Relaxed surfaces of Si2Cu3LiBeS6Se (Cc)

Miller indices refer to the conventional cell with roughly a = 6.3 Å, b = 26.3 Å, c = 6.3 Å, beta = 106.4°. A slab's termination, or an adsorbate's site, needn't be the most stable one. Unless it was free, the lattice is the bulk crystal's, which may come from another functional.

A (010) slab with H added as an adsorbate (Be2Cu6HLi2S12Se2Si4, net moment 0.8 μB), relaxed in r2SCAN with the first 14 atoms held:
29
Lattice="6.2641 0 0 1.8127 6.0046 0 0 0 25.5449" pbc="T T F"
Se 2.986 2.097 5.523
Li 7.014 3.048 6.154
S 7.035 5.448 6.195
Si 3.449 0.377 6.831
Cu 3.946 2.612 7.687
S 3.83 5.071 7.709
Be 1.87 5.887 7.929
S 6.187 2.015 8.087
Cu 3.204 0.014 9.463
S 7.158 5.088 9.623
S 2.976 2.294 9.724
Si 0.936 2.912 9.782
Cu 0.068 0.003 11.482
S 6.259 2.272 11.557
S 4.058 5.307 11.512
Cu 4.116 3.04 11.586
Si 5.006 5.961 13.326
S 7.055 5.334 13.374
S 3.158 2.134 13.461
Cu 1.003 3.054 13.458
S 3.93 5.131 14.984
Be 4.08 2.999 15.223
Cu 6.245 0.103 15.274
S 6.153 2.38 15.323
Li 3.087 0.041 16.996
S 3.088 2.432 16.952
Si 1.07 3.109 17.046
Se 7.27 5.324 17.392
H 6.721 2.41 18.2

A (010) slab with H added as an adsorbate (Be2Cu6HLi2S12Se2Si4, net moment 1 μB), relaxed in HSE06+D4 with the first 14 atoms held:
29
Lattice="6.2641 0 0 1.8127 6.0046 0 0 0 25.5449" pbc="T T F"
Se 2.986 2.097 5.523
Li 7.014 3.048 6.154
S 7.035 5.448 6.195
Si 3.449 0.377 6.831
Cu 3.946 2.612 7.687
S 3.83 5.071 7.709
Be 1.87 5.887 7.929
S 6.187 2.015 8.087
Cu 3.204 0.014 9.463
S 7.158 5.088 9.623
S 2.976 2.294 9.724
Si 0.936 2.912 9.782
Cu 0.068 0.003 11.482
S 6.259 2.272 11.557
S 4.066 5.323 11.518
Cu 4.106 3.045 11.577
Si 4.998 5.969 13.3
Cu 1.013 3.07 13.448
S 7.035 5.337 13.363
S 3.175 2.128 13.467
S 3.937 5.142 14.964
Cu 6.256 0.168 15.211
Be 4.059 3.026 15.184
S 6.141 2.434 15.304
Li 3.115 0.099 16.898
S 3.077 2.469 16.913
Si 1.076 3.17 16.991
Se 7.279 5.387 17.326
H 6.712 2.5 18.152
